Relaxed structures from a DFT study of these cases:
- tricarbonyl(trimethylenemethane)ruthenium adsorbed on a full inhibitor layer of methanesulfonic acid (bound by MeSO3H → CH3SO3* + ½ H2; 5.7 per nm²) on bare Ru(0001)
- the reaction [CH3O3S]* + Ru(tmm)(CO)3 → [CH3O3S]Ru(tmm)(CO)2* + CO (Ru(tmm)(CO)3 = tricarbonyl(trimethylenemethane)ruthenium) at a full inhibitor layer of methanesulfonic acid (bound by MeSO3H → CH3SO3* + ½ H2; 5.7 per nm²) on bare Ru(0001)
- the reaction Ru(tmm)(CO)3 → C7H5O3Ru* + H* (by C-H scission; Ru(tmm)(CO)3 = tricarbonyl(trimethylenemethane)ruthenium) at a full inhibitor layer of methanesulfonic acid (bound by MeSO3H → CH3SO3* + ½ H2; 5.7 per nm²) on bare Ru(0001)
- the reaction Ru(tmm)(CO)3 → Ru(tmm)(CO)2* + CO* (Ru(tmm)(CO)3 = tricarbonyl(trimethylenemethane)ruthenium) at a full inhibitor layer of methanesulfonic acid (bound by MeSO3H → CH3SO3* + ½ H2; 5.7 per nm²) on bare Ru(0001)
- tricarbonyl(trimethylenemethane)ruthenium adsorbed on a full inhibitor layer of methanesulfonic acid (bound by MeSO3H → CH3SO3* + ½ H2; 5.7 per nm²), less one molecule per cell, on bare Ru(0001)
- the reaction [CH3O3S]* + Ru(tmm)(CO)3 → [CH3O3S]Ru(tmm)(CO)2* + CO (Ru(tmm)(CO)3 = tricarbonyl(trimethylenemethane)ruthenium) at a full inhibitor layer of methanesulfonic acid (bound by MeSO3H → CH3SO3* + ½ H2; 5.7 per nm²), less one molecule per cell, on bare Ru(0001)
- the reaction Ru(tmm)(CO)3 → C7H5O3Ru* + H* (by C-H scission; Ru(tmm)(CO)3 = tricarbonyl(trimethylenemethane)ruthenium) at a full inhibitor layer of methanesulfonic acid (bound by MeSO3H → CH3SO3* + ½ H2; 5.7 per nm²), less one molecule per cell, on bare Ru(0001)
- the reaction Ru(tmm)(CO)3 → Ru(tmm)(CO)2* + CO* (Ru(tmm)(CO)3 = tricarbonyl(trimethylenemethane)ruthenium) at a full inhibitor layer of methanesulfonic acid (bound by MeSO3H → CH3SO3* + ½ H2; 5.7 per nm²), less one molecule per cell, on bare Ru(0001)

They can include metastable forms and reference structures, such as a clean host or a free molecule. Learned potentials proposed many of the starting structures, and made any amorphous part.

A slab (C16H33O30Ru101S9), relaxed in r2SCAN+rVV10 with the first 50 atoms held:
189
Lattice="13.485 0 0 -6.7425 11.6784 0 0 0 30" pbc="T T F"
Ru 0 1.557 6
Ru 2.697 1.557 6
Ru 5.394 1.557 6
Ru 8.091 1.557 6
Ru 10.788 1.557 6
Ru -1.349 3.893 6
Ru 1.348 3.893 6
Ru 4.045 3.893 6
Ru 6.742 3.893 6
Ru 9.439 3.893 6
Ru -2.697 6.229 6
Ru 0 6.229 6
Ru 2.697 6.229 6
Ru 5.394 6.229 6
Ru 8.091 6.229 6
Ru -4.046 8.564 6
Ru -1.349 8.564 6
Ru 1.348 8.564 6
Ru 4.045 8.564 6
Ru 6.742 8.564 6
Ru -5.394 10.9 6
Ru -2.697 10.9 6
Ru 0 10.9 6
Ru 2.697 10.9 6
Ru 5.394 10.9 6
Ru 1.348 0.779 8.126
Ru 4.045 0.779 8.126
Ru 6.742 0.779 8.126
Ru 9.439 0.779 8.126
Ru 12.136 0.779 8.126
Ru 0 3.114 8.126
Ru 2.697 3.114 8.126
Ru 5.394 3.114 8.126
Ru 8.091 3.114 8.126
Ru 10.788 3.114 8.126
Ru -1.349 5.45 8.126
Ru 1.348 5.45 8.126
Ru 4.045 5.45 8.126
Ru 6.742 5.45 8.126
Ru 9.439 5.45 8.126
Ru -2.697 7.786 8.126
Ru 0 7.786 8.126
Ru 2.697 7.786 8.126
Ru 5.394 7.786 8.126
Ru 8.091 7.786 8.126
Ru -4.046 10.121 8.126
Ru -1.349 10.121 8.126
Ru 1.348 10.121 8.126
Ru 4.045 10.121 8.126
Ru 6.742 10.121 8.126
Ru -1.351 8.57 10.247
Ru -2.69 10.899 10.25
Ru -0.002 10.894 10.25
Ru 0.004 1.555 10.263
Ru 2.699 1.556 10.26
Ru 5.394 1.558 10.258
Ru 8.097 1.554 10.26
Ru 10.786 1.555 10.263
Ru -1.347 3.895 10.262
Ru 1.352 3.891 10.258
Ru 4.045 3.892 10.263
Ru 6.744 3.893 10.263
Ru 9.441 3.893 10.253
Ru -2.694 6.229 10.256
Ru -0.002 6.224 10.26
Ru 2.699 6.225 10.264
Ru 5.394 6.227 10.26
Ru 8.091 6.227 10.257
Ru -4.045 8.563 10.257
Ru 1.352 8.565 10.258
Ru 4.046 8.563 10.258
Ru 6.74 8.563 10.26
Ru -5.393 10.905 10.26
Ru 2.696 10.901 10.258
Ru 5.394 10.9 10.253
Ru 1.352 0.778 12.3
Ru 4.062 0.76 12.287
Ru 6.736 0.762 12.281
Ru 9.443 0.776 12.302
Ru 12.146 0.773 12.289
Ru 0.003 3.122 12.289
Ru 2.702 3.12 12.297
Ru 5.398 3.112 12.296
Ru 8.103 3.114 12.286
Ru 10.783 3.11 12.287
Ru -1.348 5.45 12.298
Ru 1.347 5.442 12.291
Ru 4.046 5.439 12.296
Ru 9.434 5.448 12.284
Ru 6.754 5.452 12.292
Ru -2.688 7.803 12.283
Ru -0.006 7.8 12.279
Ru 2.698 7.783 12.294
Ru 5.388 7.79 12.292
Ru 8.091 7.786 12.29
Ru -4.028 10.119 12.285
Ru -1.346 10.119 12.268
Ru 1.332 10.118 12.29
Ru 4.054 10.115 12.284
Ru 6.739 10.126 12.284
O 3.946 0.814 14.435
O 6.741 0.889 14.429
O 8.01 3.008 14.439
O 10.885 2.999 14.447
O 1.303 5.586 14.442
O 9.532 5.553 14.421
O -2.685 7.672 14.42
O 0.104 7.743 14.413
O -4.15 10.049 14.432
O 3.929 10.146 14.426
O 6.869 10.084 14.42
O 1.461 10.184 14.441
O 9.465 0.597 14.505
O 1.497 0.866 14.498
O 12.197 0.922 14.457
O 2.747 2.97 14.465
O 5.561 3.031 14.5
O -0.144 3.094 14.452
O -1.507 5.529 14.491
O 4.2 5.47 14.465
O 6.654 5.565 14.458
O 5.343 7.643 14.459
O 2.55 7.688 14.485
O 8.077 7.955 14.475
S 2.746 1.553 14.87
S -1.345 2.341 14.852
S 6.788 2.298 14.859
S 5.401 6.227 14.863
S -2.734 6.263 14.858
S 1.3 7.002 14.863
S -5.394 9.379 14.86
S 2.707 10.846 14.868
C 2.837 1.54 16.627
C 6.865 2.228 16.614
C -1.354 2.357 16.612
C 5.409 6.229 16.623
C -2.831 6.322 16.6
C 1.195 7.006 16.612
C -5.409 9.455 16.61
C 2.726 10.74 16.618
H -3.787 6.781 16.841
H 3.023 0.514 16.948
H 7.826 1.786 16.87
H 11.161 1.992 16.944
H 3.668 2.186 16.905
H -1.192 3.382 16.94
H 0.351 6.374 16.881
H 1.008 8.028 16.945
H 2.862 9.689 16.867
H -5.588 10.496 16.875
H 6.054 1.591 16.963
H -0.554 1.706 16.959
H 1.906 1.938 17.025
H 6.797 3.241 17.005
H 5.223 5.21 16.955
H -2.801 5.303 16.978
H 2.119 6.601 17.018
H 6.384 6.574 16.962
H -2.018 6.928 16.998
H 4.619 6.896 16.961
H 7.265 8.827 16.972
H -4.436 9.142 16.986
H 1.764 11.075 17.002
H 3.567 11.327 16.981
O -2.531 9.86 17.746
O -0.072 9.986 17.754
S -1.291 9.625 18.463
H -0.775 5.24 18.918
O 8.322 7.087 19.03
O -1.167 8.222 18.965
H -2.421 4.432 19.152
H 5.477 0.02 19.549
C -1.663 5.109 19.529
C -4.097 7.137 19.487
C 2.084 8.589 19.59
C -1.351 10.671 19.901
Ru -2.441 7.066 20.344
H -2.298 10.531 20.414
O 1.776 9.169 20.505
H -0.52 10.427 20.56
H 0.286 6.415 20.822
C -1.559 5.288 20.941
H 9.851 4.705 21.255
C -0.615 6.247 21.399
C -2.839 5.353 21.606
C -2.891 8.35 21.63
H -0.568 6.477 22.456
O -3.209 9.041 22.498
H -2.857 5.567 22.668

A slab (C15H33O29Ru101S9), relaxed in r2SCAN+rVV10 with the first 50 atoms held:
187
Lattice="13.485 0 0 -6.7425 11.6784 0 0 0 30" pbc="T T F"
Ru 0 1.557 6
Ru 2.697 1.557 6
Ru 5.394 1.557 6
Ru 8.091 1.557 6
Ru 10.788 1.557 6
Ru -1.349 3.893 6
Ru 1.348 3.893 6
Ru 4.045 3.893 6
Ru 6.742 3.893 6
Ru 9.439 3.893 6
Ru -2.697 6.229 6
Ru 0 6.229 6
Ru 2.697 6.229 6
Ru 5.394 6.229 6
Ru 8.091 6.229 6
Ru -4.046 8.564 6
Ru -1.349 8.564 6
Ru 1.348 8.564 6
Ru 4.045 8.564 6
Ru 6.742 8.564 6
Ru -5.394 10.9 6
Ru -2.697 10.9 6
Ru 0 10.9 6
Ru 2.697 10.9 6
Ru 5.394 10.9 6
Ru 1.348 0.779 8.126
Ru 4.045 0.779 8.126
Ru 6.742 0.779 8.126
Ru 9.439 0.779 8.126
Ru 12.136 0.779 8.126
Ru 0 3.114 8.126
Ru 2.697 3.114 8.126
Ru 5.394 3.114 8.126
Ru 8.091 3.114 8.126
Ru 10.788 3.114 8.126
Ru -1.349 5.45 8.126
Ru 1.348 5.45 8.126
Ru 4.045 5.45 8.126
Ru 6.742 5.45 8.126
Ru 9.439 5.45 8.126
Ru -2.697 7.786 8.126
Ru 0 7.786 8.126
Ru 2.697 7.786 8.126
Ru 5.394 7.786 8.126
Ru 8.091 7.786 8.126
Ru -4.046 10.121 8.126
Ru -1.349 10.121 8.126
Ru 1.348 10.121 8.126
Ru 4.045 10.121 8.126
Ru 6.742 10.121 8.126
Ru -1.352 8.57 10.249
Ru -2.689 10.9 10.25
Ru -0.002 10.893 10.249
Ru 0.005 1.555 10.263
Ru 2.699 1.555 10.259
Ru 5.393 1.558 10.258
Ru 8.097 1.555 10.26
Ru 10.786 1.554 10.263
Ru -1.347 3.895 10.262
Ru 1.351 3.892 10.256
Ru 4.046 3.892 10.26
Ru 6.745 3.894 10.263
Ru 9.44 3.893 10.254
Ru -2.694 6.229 10.257
Ru -0.002 6.225 10.259
Ru 2.699 6.226 10.264
Ru 5.395 6.228 10.26
Ru 8.091 6.228 10.258
Ru -4.045 8.562 10.258
Ru 1.352 8.565 10.257
Ru 4.047 8.563 10.259
Ru 6.741 8.564 10.263
Ru -5.393 10.904 10.261
Ru 2.696 10.901 10.258
Ru 5.395 10.899 10.255
Ru 1.352 0.778 12.301
Ru 4.061 0.762 12.29
Ru 6.735 0.762 12.279
Ru 9.442 0.776 12.301
Ru 12.146 0.772 12.288
Ru 0.003 3.122 12.288
Ru 2.701 3.121 12.288
Ru 5.397 3.113 12.294
Ru 8.102 3.114 12.29
Ru 10.782 3.109 12.287
Ru -1.347 5.449 12.297
Ru 1.347 5.442 12.292
Ru 4.046 5.439 12.293
Ru 9.433 5.446 12.283
Ru 6.754 5.452 12.293
Ru -2.688 7.802 12.289
Ru -0.006 7.8 12.277
Ru 2.698 7.783 12.295
Ru 5.388 7.791 12.293
Ru 8.092 7.786 12.294
Ru -4.026 10.119 12.281
Ru -1.346 10.12 12.269
Ru 1.332 10.118 12.288
Ru 4.055 10.114 12.285
Ru 6.741 10.126 12.291
O 3.941 0.835 14.445
O 6.731 0.884 14.418
O 2.737 2.989 14.433
O 9.531 5.534 14.417
O -2.689 7.654 14.441
O 0.098 7.745 14.407
O -4.127 10.051 14.418
O 3.929 10.149 14.429
O 6.891 10.092 14.442
O 1.46 10.183 14.436
O 9.461 0.599 14.503
O 1.497 0.878 14.499
O 12.196 0.917 14.454
O 5.554 3.031 14.49
O 8 3 14.451
O 10.885 2.995 14.45
O -0.144 3.091 14.452
O -1.505 5.517 14.49
O 4.197 5.472 14.454
O 1.299 5.59 14.451
O 6.651 5.566 14.458
O 5.342 7.645 14.456
O 2.546 7.692 14.494
O 8.088 7.96 14.486
S -1.345 2.335 14.85
S 2.74 1.579 14.87
S 6.774 2.291 14.858
S -2.735 6.241 14.862
S 5.397 6.228 14.859
S 1.292 7.008 14.863
S -5.368 9.386 14.864
S 2.704 10.847 14.864
C 2.814 1.633 16.622
C 6.819 2.198 16.614
C -1.347 2.34 16.611
C 5.391 6.229 16.616
C -2.84 6.269 16.608
C 1.167 7.025 16.614
C -5.326 9.475 16.614
C 2.713 10.745 16.616
H -3.829 6.652 16.848
H 6.005 1.548 16.934
H -0.564 1.665 16.95
H 7.779 1.761 16.881
H 11.159 1.999 16.944
H 3.627 2.311 16.877
H -1.157 3.359 16.944
H 5.215 5.208 16.948
H 0.338 6.37 16.877
H 4.589 6.887 16.944
H 0.94 8.049 16.922
H 2.883 9.699 16.865
H -5.441 10.523 16.882
H 3.029 0.635 17.002
H 1.87 2.033 16.986
H 6.734 3.205 17.018
H -2.743 5.248 16.973
H 2.098 6.648 17.034
H 6.356 6.587 16.967
H -2.078 6.933 17.015
H 7.34 8.881 17.013
H -4.356 9.117 16.959
H 1.734 11.051 16.982
H 3.531 11.36 16.986
O -0.256 10.041 17.305
O -2.493 10.801 18.002
S -1.329 9.98 18.282
O -1.687 8.552 18.552
O 7.88 6.946 18.806
C 8.894 7.33 19.226
H -1.09 5.812 19.525
H -0.322 11.63 19.611
C -0.632 10.603 19.799
H -2.688 4.95 19.86
C -2.03 5.786 20.067
Ru -3.036 7.798 20.126
H 0.228 9.991 20.064
H -1.376 10.573 20.59
C -3.752 9.416 20.762
H -0.337 7.624 21.032
O -4.231 10.357 21.224
C -2.102 6.411 21.347
C -1.289 7.56 21.548
H 9.332 5.752 21.672
C -3.448 6.556 21.85
H -1.378 8.111 22.475
H -3.594 7.099 22.775

A slab (C15H30O27Ru101S8), relaxed in r2SCAN+rVV10 with the first 50 atoms held:
181
Lattice="13.485 0 0 -6.7425 11.6784 0 0 0 30" pbc="T T F"
Ru 0 1.557 6
Ru 2.697 1.557 6
Ru 5.394 1.557 6
Ru 8.091 1.557 6
Ru 10.788 1.557 6
Ru -1.349 3.893 6
Ru 1.348 3.893 6
Ru 4.045 3.893 6
Ru 6.742 3.893 6
Ru 9.439 3.893 6
Ru -2.697 6.229 6
Ru 0 6.229 6
Ru 2.697 6.229 6
Ru 5.394 6.229 6
Ru 8.091 6.229 6
Ru -4.046 8.564 6
Ru -1.349 8.564 6
Ru 1.348 8.564 6
Ru 4.045 8.564 6
Ru 6.742 8.564 6
Ru -5.394 10.9 6
Ru -2.697 10.9 6
Ru 0 10.9 6
Ru 2.697 10.9 6
Ru 5.394 10.9 6
Ru 1.348 0.779 8.126
Ru 4.045 0.779 8.126
Ru 6.742 0.779 8.126
Ru 9.439 0.779 8.126
Ru 12.136 0.779 8.126
Ru 0 3.114 8.126
Ru 2.697 3.114 8.126
Ru 5.394 3.114 8.126
Ru 8.091 3.114 8.126
Ru 10.788 3.114 8.126
Ru -1.349 5.45 8.126
Ru 1.348 5.45 8.126
Ru 4.045 5.45 8.126
Ru 6.742 5.45 8.126
Ru 9.439 5.45 8.126
Ru -2.697 7.786 8.126
Ru 0 7.786 8.126
Ru 2.697 7.786 8.126
Ru 5.394 7.786 8.126
Ru 8.091 7.786 8.126
Ru -4.046 10.121 8.126
Ru -1.349 10.121 8.126
Ru 1.348 10.121 8.126
Ru 4.045 10.121 8.126
Ru 6.742 10.121 8.126
Ru 0.005 1.554 10.262
Ru 2.701 1.552 10.259
Ru 5.394 1.554 10.267
Ru 8.094 1.551 10.261
Ru 10.785 1.554 10.262
Ru -1.347 3.896 10.261
Ru 1.35 3.89 10.251
Ru 4.047 3.892 10.257
Ru 6.744 3.894 10.258
Ru 9.442 3.894 10.25
Ru -2.693 6.233 10.259
Ru -0.005 6.229 10.261
Ru 2.7 6.227 10.259
Ru 5.395 6.228 10.257
Ru 8.092 6.23 10.257
Ru -4.041 8.563 10.268
Ru -1.351 8.571 10.259
Ru 1.347 8.565 10.266
Ru 4.046 8.564 10.258
Ru 6.743 8.563 10.26
Ru -5.39 10.903 10.261
Ru -2.688 10.898 10.258
Ru -0.005 10.894 10.258
Ru 2.694 10.899 10.26
Ru 5.393 10.899 10.253
Ru 1.352 0.778 12.298
Ru 4.065 0.758 12.306
Ru 6.733 0.759 12.302
Ru 9.44 0.776 12.299
Ru 12.145 0.771 12.285
Ru 0.003 3.121 12.285
Ru 2.702 3.122 12.281
Ru 5.398 3.116 12.288
Ru 8.104 3.114 12.274
Ru 10.782 3.109 12.285
Ru -1.346 5.448 12.297
Ru 1.347 5.439 12.274
Ru 4.047 5.439 12.29
Ru 9.433 5.447 12.278
Ru 6.755 5.452 12.287
Ru -2.685 7.807 12.308
Ru -0.009 7.802 12.304
Ru 2.7 7.782 12.288
Ru 5.388 7.792 12.289
Ru 8.091 7.785 12.292
Ru -4.021 10.12 12.301
Ru -1.346 10.12 12.274
Ru 1.324 10.116 12.302
Ru 4.052 10.113 12.286
Ru 6.739 10.127 12.278
O 2.732 3.009 14.443
O 8.024 3.039 14.421
O 1.331 5.545 14.421
O 9.518 5.52 14.433
O 6.851 10.094 14.429
O 9.466 0.607 14.518
O 3.929 0.848 14.519
O 1.481 0.892 14.511
O 6.74 0.93 14.524
O 12.196 0.91 14.465
O 10.881 2.989 14.468
O -0.146 3.089 14.469
O 5.563 3.073 14.486
O -1.507 5.492 14.513
O 4.203 5.47 14.482
O 6.661 5.571 14.475
O -2.691 7.634 14.528
O 5.342 7.649 14.476
O 0.132 7.703 14.524
O 2.579 7.667 14.488
O 8.06 7.953 14.504
O -4.164 10.049 14.507
O 3.927 10.145 14.457
O 1.456 10.188 14.497
S 2.716 1.603 14.871
S 12.139 2.329 14.851
S 6.794 2.361 14.858
S -2.741 6.204 14.872
S 5.403 6.231 14.86
S 1.35 6.95 14.858
S 8.06 9.378 14.865
S 2.711 10.859 14.874
C 2.719 1.695 16.632
C 12.138 2.324 16.618
C 6.881 2.468 16.616
C -2.855 6.137 16.63
C 5.412 6.234 16.628
C 1.391 6.819 16.616
H -2.03 9.026 16.565
C 7.967 9.442 16.624
H -2.277 10.833 16.595
C 2.75 10.795 16.638
H 7.727 1.869 16.95
H 11.164 1.967 16.95
H 1.821 2.224 16.945
H 3.606 2.251 16.931
H 7.033 3.516 16.866
H -2.905 5.089 16.919
H 0.503 6.268 16.922
H 2.286 6.257 16.875
H -3.774 6.646 16.913
H 7.062 8.92 16.928
H 2.798 9.746 16.922
H -5.576 10.492 16.906
H 2.738 0.683 17.028
H -0.554 1.657 16.953
H 5.949 2.092 17.03
H -1.17 3.343 16.956
H 5.229 5.216 16.966
H 6.39 6.582 16.957
H 4.626 6.905 16.966
H 1.401 7.818 17.046
H -4.624 8.983 17.038
H 1.841 11.256 17.021
H 3.643 11.318 16.974
H -1.987 6.628 17.065
C -1.9 9.955 17.109
C -0.808 10.096 18.009
H 5.57 0.529 18.333
H -0.569 7.959 18.285
C -0.454 8.925 18.755
C -0.787 11.302 18.781
C -3.453 8.272 19.401
Ru -2.387 9.855 19.355
C -3.868 11.061 19.427
O 1.989 0.107 19.501
O -4.091 7.321 19.46
H 0.32 8.996 19.51
H -0.023 11.43 19.538
C -2.011 9.891 21.225
O -1.742 9.925 22.336

A slab (C15H30O27Ru101S8), relaxed in r2SCAN+rVV10 with the first 50 atoms held:
181
Lattice="13.485 0 0 -6.7425 11.6784 0 0 0 30" pbc="T T F"
Ru 0 1.557 6
Ru 2.697 1.557 6
Ru 5.394 1.557 6
Ru 8.091 1.557 6
Ru 10.788 1.557 6
Ru -1.349 3.893 6
Ru 1.348 3.893 6
Ru 4.045 3.893 6
Ru 6.742 3.893 6
Ru 9.439 3.893 6
Ru -2.697 6.229 6
Ru 0 6.229 6
Ru 2.697 6.229 6
Ru 5.394 6.229 6
Ru 8.091 6.229 6
Ru -4.046 8.564 6
Ru -1.349 8.564 6
Ru 1.348 8.564 6
Ru 4.045 8.564 6
Ru 6.742 8.564 6
Ru -5.394 10.9 6
Ru -2.697 10.9 6
Ru 0 10.9 6
Ru 2.697 10.9 6
Ru 5.394 10.9 6
Ru 1.348 0.779 8.126
Ru 4.045 0.779 8.126
Ru 6.742 0.779 8.126
Ru 9.439 0.779 8.126
Ru 12.136 0.779 8.126
Ru 0 3.114 8.126
Ru 2.697 3.114 8.126
Ru 5.394 3.114 8.126
Ru 8.091 3.114 8.126
Ru 10.788 3.114 8.126
Ru -1.349 5.45 8.126
Ru 1.348 5.45 8.126
Ru 4.045 5.45 8.126
Ru 6.742 5.45 8.126
Ru 9.439 5.45 8.126
Ru -2.697 7.786 8.126
Ru 0 7.786 8.126
Ru 2.697 7.786 8.126
Ru 5.394 7.786 8.126
Ru 8.091 7.786 8.126
Ru -4.046 10.121 8.126
Ru -1.349 10.121 8.126
Ru 1.348 10.121 8.126
Ru 4.045 10.121 8.126
Ru 6.742 10.121 8.126
Ru 5.394 10.9 10.249
Ru 0.006 1.555 10.261
Ru 2.701 1.552 10.26
Ru 5.394 1.554 10.268
Ru 8.093 1.552 10.261
Ru 10.786 1.555 10.261
Ru -1.347 3.896 10.261
Ru 1.35 3.892 10.253
Ru 4.048 3.892 10.258
Ru 6.744 3.893 10.26
Ru 9.442 3.893 10.251
Ru -2.694 6.233 10.259
Ru -0.003 6.229 10.261
Ru 2.698 6.227 10.262
Ru 5.395 6.228 10.257
Ru 8.092 6.229 10.257
Ru -4.042 8.564 10.268
Ru -1.352 8.571 10.257
Ru 1.349 8.567 10.267
Ru 4.045 8.562 10.256
Ru 6.742 8.563 10.259
Ru -5.389 10.903 10.261
Ru -2.689 10.899 10.259
Ru -0.003 10.893 10.258
Ru 2.692 10.899 10.258
Ru 1.353 0.777 12.298
Ru 4.064 0.758 12.307
Ru 6.734 0.758 12.301
Ru 9.442 0.776 12.296
Ru 12.147 0.772 12.283
Ru 0.004 3.122 12.285
Ru 2.702 3.122 12.279
Ru 5.397 3.115 12.292
Ru 8.104 3.114 12.278
Ru 10.782 3.109 12.286
Ru -1.347 5.449 12.295
Ru 1.346 5.441 12.284
Ru 4.045 5.438 12.289
Ru 9.432 5.447 12.278
Ru 6.754 5.451 12.289
Ru -2.686 7.807 12.308
Ru -0.009 7.804 12.296
Ru 2.7 7.783 12.292
Ru 5.387 7.791 12.289
Ru 8.09 7.783 12.291
Ru -4.021 10.119 12.302
Ru -1.347 10.12 12.274
Ru 1.326 10.117 12.309
Ru 4.054 10.113 12.274
Ru 6.738 10.127 12.276
O 2.728 3.011 14.43
O 8.022 3.033 14.435
O 9.517 5.517 14.431
O 3.954 10.142 14.422
O 6.849 10.09 14.428
O 9.493 0.611 14.505
O 1.48 0.892 14.513
O 3.925 0.852 14.523
O 6.746 0.917 14.511
O 12.203 0.913 14.465
O 10.887 2.991 14.472
O -0.141 3.092 14.468
O 5.563 3.06 14.503
O -1.507 5.497 14.502
O 4.194 5.466 14.474
O 1.314 5.568 14.452
O 6.652 5.567 14.478
O -2.699 7.635 14.531
O 5.335 7.644 14.478
O 0.116 7.729 14.483
O 2.566 7.68 14.505
O 8.054 7.945 14.501
O -4.167 10.041 14.513
O 1.485 10.197 14.534
S 2.712 1.608 14.872
S -1.34 2.331 14.852
S 6.795 2.345 14.865
S -2.743 6.204 14.868
S 5.393 6.225 14.859
S 1.324 6.98 14.865
S 8.055 9.37 14.862
S 2.752 10.864 14.867
C 2.711 1.736 16.63
C -1.335 2.323 16.619
C 6.884 2.391 16.626
C -2.835 6.112 16.627
C 5.389 6.223 16.627
C 1.285 6.922 16.629
C 7.949 9.433 16.621
H -2.65 10.139 16.587
C 2.897 10.824 16.624
H -1.29 11.354 16.582
H -0.545 1.651 16.949
H 7.808 1.895 16.918
H 1.807 2.268 16.921
H 3.591 2.312 16.911
H 6.904 3.435 16.934
H -2.882 5.058 16.893
H 0.404 6.349 16.913
H -3.752 6.615 16.931
H 7.016 8.957 16.915
H 2.827 9.786 16.942
H -5.548 10.483 16.903
H 3.873 11.235 16.875
H 6.016 1.878 17.032
H 11.176 1.973 16.955
H -1.147 3.34 16.958
H 5.208 5.203 16.962
H 2.188 6.419 16.97
H 6.36 6.578 16.965
H 4.594 6.888 16.959
H 1.22 7.942 17.006
H 2.753 0.737 17.058
H -1.96 6.598 17.051
H -4.676 8.924 17.052
C -1.8 10.558 17.114
H 2.094 11.417 17.052
C -1.062 9.741 18.014
H -2.7 8.355 18.324
H 0.48 11.235 18.304
C -1.827 8.802 18.78
C -0.043 10.411 18.768
C 4.81 1.155 19.397
O 4.933 2.294 19.441
C -4.037 10.943 19.423
Ru -2.126 10.933 19.358
H -1.329 8.209 19.537
H 0.504 9.86 19.524
O -5.181 10.949 19.493
C -1.868 10.662 21.229
O -1.684 10.467 22.341
